Relaxed structures from a DFT study of one Pd atom on free-standing monolayer h-BN with a single B vacancy whose 3 rim atoms are replaced by O

They can include metastable forms and reference structures, such as a clean host or a free molecule. Learned potentials proposed many of the starting structures, and made any amorphous part.

A slab (B35N33O3Pd), relaxed in r2SCAN+rVV10:
72
Lattice="14.9964 0 0 -7.4982 12.9873 0 0 0 14" pbc="T T F"
B 5.002 -0.001 5.948
B 7.497 0.001 5.948
B -2.5 4.329 5.949
B -0.001 4.336 5.948
N -2.5 5.771 5.944
N -0.001 5.775 5.944
N 2.498 5.771 5.949
B -1.251 6.493 5.94
B 1.249 6.493 5.944
B 11.247 6.491 5.946
N -3.746 7.933 5.941
N -1.249 7.935 5.936
N 1.247 7.935 5.941
B -2.497 8.655 5.936
B -0.001 8.657 5.937
B 2.496 8.655 5.947
N -2.492 10.097 5.937
N -0.001 10.099 5.938
N 2.491 10.097 5.95
B -3.738 10.817 5.949
B -1.247 10.822 5.938
B 1.245 10.822 5.945
N -1.248 12.265 5.943
N 1.246 12.265 5.95
B 9.993 -0.001 5.957
N 2.461 1.422 5.952
N 4.987 1.441 5.951
N 7.497 1.444 5.953
N 10.007 1.441 5.957
N 12.534 1.422 5.958
O -0.001 1.542 5.956
B -1.218 2.172 5.955
B 1.216 2.172 5.953
B 3.724 2.15 5.951
B 6.242 2.163 5.954
B 8.753 2.163 5.956
B 11.271 2.15 5.956
N -1.25 3.615 5.951
N 1.249 3.615 5.951
N 3.741 3.598 5.953
N 6.246 3.606 5.959
N 8.749 3.606 5.959
N 11.254 3.598 5.954
B 2.498 4.329 5.951
B 4.994 4.323 5.957
B 7.497 4.329 5.963
B 10.001 4.323 5.955
N 4.997 5.769 5.96
N 7.497 5.773 5.972
N 9.998 5.769 5.955
B 3.748 6.491 5.953
B 6.247 6.496 5.971
B 8.747 6.496 5.967
N 3.745 7.933 5.953
N 6.245 7.942 5.981
N 8.749 7.942 5.975
B -4.994 8.654 5.958
B 4.992 8.654 5.969
B 7.498 8.673 6.031
N -4.983 10.094 5.962
N 4.981 10.094 5.976
N 7.497 10.151 5.951
B 3.736 10.817 5.963
B -6.209 10.856 6.014
B 6.207 10.856 6.023
O -6.156 12.225 5.961
O 6.155 12.225 5.972
N -3.739 12.262 5.953
N 3.737 12.262 5.966
B -5.003 12.958 5.955
B 5.001 12.958 5.966
Pd 7.505 10.131 8.064

A slab (B35N33O3Pd), relaxed in r2SCAN+rVV10:
72
Lattice="14.9964 0 0 -7.4982 12.9873 0 0 0 14" pbc="T T F"
O -0.003 1.543 5.896
B 7.497 0 6.242
N 2.468 1.414 6.203
N 4.989 1.439 6.241
N 7.497 1.442 6.245
N 10.006 1.439 6.237
N 12.527 1.415 6.196
B 3.725 2.148 6.235
B 11.269 2.148 6.229
B -1.22 2.169 6.191
B 1.215 2.167 6.208
B 8.752 2.163 6.248
N -1.25 3.617 6.245
N -1.248 12.264 6.245
N 1.246 12.264 6.243
N 3.738 12.259 6.247
B -2.496 12.985 6.241
B 2.494 12.985 6.238
B 6.242 2.162 6.25
N 1.247 3.617 6.254
N 3.741 3.596 6.261
N 6.246 3.606 6.266
N 8.748 3.606 6.263
N 11.253 3.597 6.254
B -2.499 4.328 6.267
B -0.001 4.338 6.255
B 2.496 4.328 6.274
B 4.993 4.323 6.274
B 7.497 4.328 6.275
B 10.001 4.323 6.27
N -2.502 5.772 6.285
N -0.001 5.777 6.273
N 2.499 5.772 6.289
N 4.999 5.771 6.293
N 7.497 5.774 6.295
N 9.995 5.771 6.29
B -1.252 6.494 6.281
B 1.25 6.494 6.283
B 3.748 6.491 6.294
B 6.249 6.499 6.302
B 8.745 6.499 6.301
B 11.246 6.491 6.291
N -3.75 7.935 6.296
N -1.251 7.936 6.283
N 1.249 7.936 6.283
N 3.748 7.935 6.296
N 6.252 7.948 6.315
N 8.742 7.948 6.315
B -4.999 8.656 6.306
B -2.5 8.655 6.285
B -0.001 8.656 6.276
B 2.497 8.655 6.285
B 4.996 8.657 6.305
B 7.497 8.688 6.324
N -4.993 10.097 6.304
N -2.496 10.097 6.274
N -0.001 10.099 6.263
N 2.494 10.097 6.272
N 4.991 10.098 6.301
N 7.497 10.15 6.338
B -6.225 10.847 6.326
B -3.741 10.816 6.277
B -1.248 10.821 6.259
B 1.246 10.821 6.258
B 3.739 10.817 6.275
B 6.223 10.847 6.324
O -6.16 12.219 6.33
O 6.158 12.219 6.327
N -3.739 12.258 6.251
B -5 12.954 6.256
B 4.999 12.955 6.251
Pd 0.04 1.363 8.104

A slab (B35N33O3Pd), relaxed in r2SCAN+rVV10:
72
Lattice="14.9964 0 0 -7.4982 12.9873 0 0 0 14" pbc="T T F"
O 0 1.529 5.896
N 2.467 1.397 6.212
N 12.527 1.397 6.211
B -1.217 2.15 6.216
B 3.725 2.131 6.247
B 11.27 2.131 6.246
B 1.217 2.151 6.205
N 4.989 1.422 6.255
N 7.497 1.425 6.26
N 10.006 1.422 6.253
B 6.242 2.145 6.265
B 8.752 2.145 6.264
N -1.249 3.6 6.271
N 1.248 3.6 6.266
N 3.741 3.579 6.274
N 6.246 3.588 6.281
N 8.749 3.588 6.281
N 11.254 3.579 6.275
B -0.001 4.321 6.274
B 2.496 4.311 6.288
B 4.993 4.306 6.288
B 7.497 4.311 6.292
B 10.002 4.306 6.289
B 12.499 4.311 6.291
N -2.501 5.755 6.308
N -0.001 5.76 6.294
N 2.5 5.755 6.306
N 4.999 5.754 6.309
N 7.497 5.757 6.314
N 9.996 5.754 6.311
B -1.252 6.476 6.303
B 1.25 6.476 6.302
B 3.749 6.474 6.311
B 6.25 6.481 6.32
B 8.745 6.481 6.321
B 11.246 6.474 6.313
N -3.75 7.917 6.317
N -1.251 7.919 6.304
N 1.249 7.919 6.303
N 3.748 7.917 6.314
N 6.252 7.931 6.335
N 8.742 7.931 6.336
B -2.499 8.638 6.305
B -0.001 8.639 6.296
B 2.498 8.638 6.303
B 4.997 8.639 6.324
B 9.998 8.639 6.327
B 7.497 8.671 6.345
N -4.993 10.08 6.324
N -2.496 10.08 6.292
N -0.001 10.082 6.281
N 2.494 10.08 6.29
N 4.991 10.08 6.32
B -6.225 10.83 6.348
B -3.741 10.799 6.296
B -1.248 10.804 6.276
B 1.246 10.804 6.274
B 3.739 10.799 6.292
B 6.223 10.83 6.345
N -3.74 12.241 6.268
N -1.248 12.247 6.26
N 1.246 12.247 6.258
N 3.737 12.241 6.263
O 6.158 12.202 6.348
B -5 12.937 6.272
B 4.998 12.937 6.268
B -2.496 12.968 6.256
B -0.001 12.97 6.257
B 2.494 12.968 6.253
N 7.497 10.132 6.36
O -6.16 12.202 6.354
Pd -0.037 1.319 8.104

A slab (B35N33O3Pd), relaxed in r2SCAN+rVV10:
72
Lattice="14.9964 0 0 -7.4982 12.9873 0 0 0 14" pbc="T T F"
O -6.178 12.225 5.895
N 2.442 1.44 6.205
B 3.707 2.162 6.237
N 3.725 3.611 6.244
B 2.483 4.343 6.244
N 2.482 5.784 6.248
N 4.982 5.781 6.25
B 3.732 6.503 6.246
N 3.73 7.944 6.248
N 6.233 7.955 6.244
B 4.978 8.665 6.244
B 7.479 8.695 6.237
N 7.472 10.151 6.205
B -6.247 10.858 6.202
B -5.029 12.967 6.202
B 4.98 0.008 6.272
B 7.48 0.011 6.292
B 9.979 0.009 6.303
N 12.522 1.428 6.335
N 4.969 1.452 6.261
N 7.481 1.454 6.291
N 9.993 1.45 6.312
O -0.012 1.553 6.33
B -1.233 2.183 6.323
B 1.204 2.19 6.257
B 6.224 2.172 6.273
B 8.736 2.173 6.299
B 11.257 2.159 6.32
N -1.266 3.625 6.3
N 1.232 3.63 6.252
N 6.229 3.616 6.267
N 8.733 3.616 6.294
N 11.238 3.607 6.312
B -0.018 4.349 6.276
B 4.978 4.335 6.253
B 7.481 4.339 6.276
B 9.984 4.334 6.299
B 12.48 4.34 6.303
N -2.518 5.782 6.295
N -0.018 5.788 6.274
N 7.481 5.784 6.267
N 9.979 5.781 6.291
B -1.269 6.505 6.285
B 1.233 6.506 6.261
B 6.232 6.508 6.253
B 8.728 6.51 6.273
B 11.228 6.503 6.292
N -3.767 7.945 6.288
N -1.267 7.946 6.284
N 1.231 7.947 6.266
N 8.725 7.957 6.261
B -2.517 8.666 6.283
B -0.018 8.668 6.278
B 2.48 8.666 6.261
B 9.981 8.67 6.272
N -5.007 10.106 6.252
N -2.512 10.108 6.273
N -0.018 10.111 6.284
N 2.476 10.108 6.274
N 4.97 10.105 6.252
B -3.758 10.827 6.256
B -1.266 10.833 6.283
B 1.23 10.833 6.285
B 3.723 10.827 6.276
B 6.204 10.849 6.257
O 6.147 12.221 6.329
N -3.758 12.269 6.252
N -1.266 12.276 6.288
N 1.231 12.276 6.295
N 3.726 12.271 6.3
B 4.991 12.963 6.323
Pd -6.333 12.315 8.105

A slab (B35N33O3Pd), relaxed in r2SCAN+rVV10:
72
Lattice="14.9964 0 0 -7.4982 12.9873 0 0 0 14" pbc="T T F"
O 6.214 11.271 5.746
Pd 6.741 12.821 6.833
B 6.259 10.599 6.908
O -6.117 12.171 7.44
B 12.451 0.151 7.503
N 5.006 10.076 7.519
N 7.548 10.064 7.475
B -6.207 10.77 7.57
B 3.794 10.84 7.616
N 3.778 12.314 7.624
B -4.995 12.943 7.687
B 10.018 0.027 7.845
N 2.426 1.413 7.796
N 6.256 7.939 7.83
B 5.002 8.668 7.768
B 7.517 8.66 7.784
N 2.53 10.132 7.824
N -3.739 12.264 7.829
B 5.004 0.007 7.899
B 7.509 0.017 7.944
N 4.97 1.449 7.908
O -0.07 1.572 7.887
B 1.202 2.184 7.897
B 3.705 2.153 7.889
N 3.753 7.946 7.924
B 2.519 8.687 7.92
N -4.974 10.087 7.85
B -3.732 10.817 7.893
B 1.278 10.846 7.897
N -1.241 12.281 7.944
N 1.268 12.291 7.895
N 7.486 1.46 7.985
N 9.992 1.471 7.997
N 12.476 1.528 7.962
B 6.228 2.174 7.973
B 8.735 2.183 8.045
B -1.291 2.26 8.026
N 1.228 3.616 8.027
N 3.721 3.598 7.958
N 6.23 3.614 8.013
B 2.487 4.34 8.007
B 4.98 4.332 7.988
N 2.494 5.781 8.035
N 4.989 5.775 7.985
B 3.747 6.508 7.984
B 6.243 6.507 7.964
N 8.755 7.943 8.004
N 1.264 7.963 8.03
B -4.991 8.656 8.001
N -2.483 10.114 8.006
N 0.022 10.125 7.986
B -1.231 10.838 7.979
B 11.218 2.219 8.086
N 8.733 3.625 8.13
B 7.481 4.343 8.076
B -0.006 4.369 8.138
N 7.489 5.783 8.064
B 1.257 6.523 8.078
B 8.738 6.51 8.104
N -3.741 7.954 8.135
N -1.237 7.962 8.136
B -2.489 8.675 8.097
B 0.016 8.684 8.051
N 11.228 3.65 8.231
N -1.265 3.666 8.196
B -2.523 4.377 8.243
B 9.975 4.359 8.202
N 0.004 5.803 8.163
N 9.988 5.797 8.209
B -3.757 6.52 8.212
B -1.247 6.525 8.193
N -2.503 5.809 8.254

A slab (B35N33O3Pd), relaxed in r2SCAN+rVV10:
72
Lattice="14.9964 0 0 -7.4982 12.9873 0 0 0 14" pbc="T T F"
Pd 2.433 1.417 5.939
N 4.972 1.44 8.023
N 7.478 1.445 8.045
O -0.035 1.545 8.041
B -1.246 2.178 8.046
B 1.177 2.184 7.985
B 3.713 2.158 7.973
B 6.223 2.164 8.033
B 8.732 2.165 8.048
N -1.275 3.621 8.041
N 1.224 3.627 8.031
N 3.72 3.608 8.025
N 6.224 3.608 8.031
N 8.727 3.608 8.044
N 11.231 3.6 8.048
B -0.025 4.344 8.042
B 2.476 4.337 8.037
B 4.973 4.329 8.034
B 7.475 4.33 8.04
B 9.978 4.326 8.046
B 12.473 4.334 8.046
N -2.524 5.776 8.046
N 4.978 5.776 8.046
N 7.475 5.776 8.043
N 9.974 5.773 8.043
B -1.274 6.498 8.049
B 6.228 6.501 8.047
B 8.723 6.5 8.044
B 11.223 6.494 8.044
N -3.771 7.936 8.042
N -1.271 7.939 8.05
N 8.721 7.948 8.044
B -2.52 8.657 8.046
B 7.475 8.688 8.049
B 9.977 8.657 8.04
N -5.013 10.095 8.034
N -2.515 10.098 8.044
B -6.248 10.841 8.041
B -3.762 10.816 8.035
B -1.269 10.823 8.049
O -6.19 12.207 8.038
N -3.758 12.256 8.025
N -1.268 12.266 8.047
B -5.031 12.937 7.981
B -2.517 12.985 8.033
B 7.478 0.002 8.05
B 9.974 0.001 8.058
N 2.433 1.42 8.052
N 9.986 1.443 8.054
N 12.51 1.422 8.055
B 11.249 2.152 8.053
N -0.024 5.782 8.051
N 2.478 5.779 8.052
B 1.228 6.499 8.054
B 3.728 6.497 8.053
N 1.228 7.94 8.057
N 3.727 7.938 8.058
N 6.23 7.949 8.052
B -0.022 8.66 8.054
B 2.477 8.659 8.059
B 4.975 8.659 8.057
N -0.021 10.102 8.054
N 2.474 10.101 8.06
N 4.969 10.099 8.06
N 7.474 10.145 8.051
B 1.227 10.824 8.058
B 3.72 10.821 8.061
B 6.202 10.848 8.057
O 6.139 12.217 8.059
N 1.227 12.267 8.056
N 3.72 12.263 8.061
B 4.985 12.957 8.059
